Relaxed structures: CuC2N3

In CuC2N3, one Cu atom in 6 was replaced by Fe, Pd or Pt. All runs used one cell of 36 atoms, in which the atoms and the lattice relaxed.

Fe substituting for Cu in CuC2N3 (Cmcm), 1 in 6, spin-polarized, relaxed in r2SCAN+D3(BJ) (VASP):
36
Lattice="-0.0089 -5.7401 -0.0918 -5.0665 -2.8783 -0.0154 0.096 -0.2431 -15.4956" pbc="T T T"
N -3.381 -6.707 -13.924
N -1.69 -3.838 -13.893
N -0.014 -0.98 -13.876
C -3.383 -7.082 -12.816
C -1.69 -4.216 -12.785
C -0.022 -1.367 -12.773
N -3.384 -7.662 -11.672
N -1.71 -4.798 -11.642
N -0.049 -1.957 -11.634
C -3.38 -7.114 -10.517
C -4.994 -4.254 -10.511
C -1.635 -4.23 -10.492
N -3.381 -6.79 -9.388
N -4.891 -3.896 -9.397
N -1.578 -3.864 -9.381
Cu -3.418 -5.868 -7.825
Fe -4.499 -3.021 -7.769
Cu -1.66 -3 -7.79
N -3.355 -4.947 -6.263
N -4.867 -7.862 -6.238
N -1.547 -2.133 -6.203
C -4.95 -7.494 -5.126
C -3.332 -4.626 -5.133
C -1.586 -1.763 -5.092
N -5.038 -6.903 -3.989
N -3.299 -4.077 -3.979
N -1.629 -1.191 -3.944
C -3.354 -4.651 -2.834
C 0.003 -4.612 -2.833
C -1.66 -1.771 -2.8
N -3.39 -5.023 -1.725
N -0.028 -4.993 -1.728
N -1.696 -2.145 -1.692
Cu -3.441 -5.743 -0.077
Cu -0.088 -5.731 -0.099
Cu -1.735 -2.868 -0.043

Fe substituting for Cu in CuC2N3 (Cmcm), 1 in 6, spin-polarized, relaxed in rev-vdW-DF2 (VASP):
36
Lattice="-0.0081 -5.8253 -0.0701 -5.1409 -2.9207 0.0151 0.1554 -0.1828 -15.8239" pbc="T T T"
Cu -3.335 -6.013 -15.858
N -3.384 -6.622 -14.163
N -1.669 -3.703 -14.165
N 0.034 -0.798 -14.151
C -3.393 -6.984 -13.044
C -1.674 -4.067 -13.046
C 0.02 -1.17 -13.037
N -3.408 -7.55 -11.888
N -1.7 -4.636 -11.892
N -0.015 -1.75 -11.888
C -3.387 -6.996 -10.728
C -5.03 -4.11 -10.72
C -1.636 -4.08 -10.731
N -3.374 -6.659 -9.599
N -4.922 -3.779 -9.592
N -1.589 -3.728 -9.61
Cu -3.391 -5.901 -7.954
Fe -4.636 -3.064 -7.892
Cu -1.685 -3.016 -7.946
N -4.888 -8.117 -6.279
N -3.354 -5.174 -6.298
N -1.557 -2.3 -6.285
C -4.982 -7.757 -5.158
C -3.341 -4.847 -5.166
C -1.587 -1.941 -5.165
N -5.076 -7.174 -4.013
N -3.317 -4.299 -4.004
N -1.616 -1.377 -4.007
C -5.118 -7.747 -2.86
C -1.665 -1.94 -2.851
C -3.384 -4.861 -2.848
N -0.023 -5.191 -1.76
N -3.43 -5.218 -1.729
N -1.714 -2.296 -1.731
Cu -0.086 -5.813 -0.078
Cu -1.771 -2.905 -0.035

Pd substituting for Cu in CuC2N3 (Cmcm), 1 in 6, spin-polarized, relaxed in r2SCAN+D3(BJ) (VASP):
{"group": "C2/m", "cell": {"a": 5.758, "b": 10.007, "c": 15.698, "beta": 90.44}, "sites": [["C", "4i", 0.2029, 0, 0.1727], ["C", "4i", 0.2057, 0, 0.3171], ["C", "8j", 0.1873, 0.3321, 0.1771], ["C", "8j", 0.1885, 0.3329, 0.3239], ["Cu", "2a", 0, 0, 0], ["Cu", "4g", 0, 0.3316, 0], ["Cu", "4h", 0, 0.3327, 0.5], ["N", "4i", 0.1317, 0, 0.1029], ["N", "4i", 0.1368, 0, 0.3867], ["N", "4i", 0.1914, 0.5, 0.7553], ["N", "8j", 0.1249, 0.3321, 0.106], ["N", "8j", 0.127, 0.3337, 0.3949], ["N", "8j", 0.2144, 0.1685, 0.7493], ["Pd", "2c", 0, 0, 0.5]]}

Pd substituting for Cu in CuC2N3 (Cmcm), 1 in 6, spin-polarized, relaxed in rev-vdW-DF2 (VASP):
{"group": "C2/m", "cell": {"a": 5.814, "b": 10.101, "c": 16.057, "beta": 90.93}, "sites": [["C", "4i", 0.1672, 0, 0.6848], ["C", "4i", 0.1699, 0, 0.8275], ["C", "8j", 0.1524, 0.3327, 0.6787], ["C", "8j", 0.1555, 0.3323, 0.8237], ["Cu", "2a", 0, 0, 0], ["Cu", "4g", 0, 0.3322, 0], ["Cu", "4h", 0, 0.3327, 0.5], ["N", "4i", 0.099, 0, 0.6157], ["N", "4i", 0.1049, 0, 0.8963], ["N", "4i", 0.2304, 0.5, 0.2433], ["N", "8j", 0.092, 0.3333, 0.6084], ["N", "8j", 0.0993, 0.3323, 0.8938], ["N", "8j", 0.2482, 0.3317, 0.7514], ["Pd", "2c", 0, 0, 0.5]]}

Pt substituting for Cu in CuC2N3 (Cmcm), 1 in 6, spin-polarized, relaxed in r2SCAN+D3(BJ) (VASP):
{"group": "C2/m", "cell": {"a": 5.736, "b": 9.749, "c": 15.989, "beta": 93.27}, "sites": [["C", "4i", 0.1587, 0, 0.6865], ["C", "4i", 0.1703, 0, 0.8296], ["C", "8j", 0.1488, 0.3304, 0.6816], ["C", "8j", 0.161, 0.3329, 0.8264], ["Cu", "2a", 0, 0, 0], ["Cu", "4g", 0, 0.3328, 0], ["Cu", "4h", 0, 0.3168, 0.5], ["N", "4i", 0.0915, 0, 0.6163], ["N", "4i", 0.1134, 0, 0.8987], ["N", "4i", 0.2349, 0.5, 0.2407], ["N", "8j", 0.0827, 0.3277, 0.6111], ["N", "8j", 0.1087, 0.3327, 0.8962], ["N", "8j", 0.2488, 0.1665, 0.245], ["Pt", "2c", 0, 0, 0.5]]}

Pt substituting for Cu in CuC2N3 (Cmcm), 1 in 6, spin-polarized, relaxed in rev-vdW-DF2 (VASP):
{"group": "C2/m", "cell": {"a": 5.822, "b": 9.911, "c": 16.159, "beta": 92.58}, "sites": [["C", "4i", 0.1465, 0, 0.6854], ["C", "4i", 0.1536, 0, 0.828], ["C", "8j", 0.1363, 0.3303, 0.6807], ["C", "8j", 0.1445, 0.3329, 0.8251], ["Cu", "2a", 0, 0, 0], ["Cu", "4g", 0, 0.3329, 0], ["Cu", "4h", 0, 0.319, 0.5], ["N", "4i", 0.0839, 0, 0.6154], ["N", "4i", 0.0961, 0, 0.8968], ["N", "4i", 0.2483, 0, 0.7579], ["N", "8j", 0.0745, 0.3277, 0.6105], ["N", "8j", 0.0922, 0.3328, 0.8946], ["N", "8j", 0.2342, 0.3332, 0.7538], ["Pt", "2c", 0, 0, 0.5]]}
